Computed properties of Cs2BaSrTe2F2 (P4mm)

This crystal was derived from NaBaTeF (P4/nmm; itself a constructed crystal) by replacing Na by Cs, then replacing 50% of the Ba by Sr in an ordered pattern.

VASP relaxed the cell in PBEsol, with PBE PAW potentials (F, Sr_sv, Te, Cs_sv, Ba_sv_GW), a 520 eV cutoff, Gaussian smearing of 0.02 eV. A copy was also relaxed with the hybrid HSE06 (VASP) and the machine-learned potential SevenNet-0.

Computing times, on virtual CPUs of a shared Intel Xeon server
Method | k-points | One run
PBEsol (VASP) | 6×6×3 | 3.2 min on 1 CPU
r2SCAN (VASP) | 6×6×3 | 5.7 min on 2 CPUs
SCAN0 (VASP) | 3×3×2 | 2.5 min on 12 CPUs
HSE06 (VASP) | 3×3×2 | 2.2 min on 8 CPUs
SevenNet-0 | n/a | under 1 s on 1 CPU
One run is the wall time to compute the 8-atom cell from scratch, at fixed geometry with those k-points, plus any analysis of its bands, orbitals and charges, which differs between methods. Semilocal runs correct the energies, forces and stresses of SCAN0 (VASP) and HSE06 (VASP) for a coarse k-mesh, and a single run's time leaves them out.

A machine-learned potential finds that this structure, once disturbed, distorts and gains at least 179 meV per atom. Spin-orbit coupling is left out of the properties listed below, though the crystal holds Te. The HSE06 k-mesh is coarse, which can put its gap about 0.05 eV off.

Tetragonal, P4mm (No. 99), with a = 4.871 Å, c = 10.628 Å
F 2c (0, 1/2, 0.4939)
Cs 2c (0, 1/2, 0.0022)
Te 1b (1/2, 1/2, 0.7496), 1a (0, 0, 0.2492)
Sr 1b (1/2, 1/2, 0.4113)
Ba 1a (0, 0, 0.5977)

At 0 K, PBEsol finds no imaginary vibration at the zone centre, though r2SCAN in the program VASP finds almost no stiffness against one strain.

Band gap (eV): PBEsol gives 1.18, HSE06 gives 1.93
Formation energy (eV/atom): PBEsol gives −2.077, HSE06 gives −2.186, SevenNet-0 gives −2.090
Volume per atom (Å³): PBEsol gives 31.53, HSE06 gives 33.26, SevenNet-0 gives 33.43
Bulk modulus (GPa): PBEsol gives 27
Harmonic-mean electron mass (m_e): PBEsol gives 1.062, HSE06 gives 0.790
Shear modulus (GPa): PBEsol gives 8

In PBEsol the gap is direct; the valence edge is mainly Te p; the conduction edge is mainly Cs d and Te p. SCAN0 typically makes a semiconductor's gap 0.7 eV too wide. The hybrid SCAN0 in the program VASP disagrees on the band gap, giving 2.59 eV.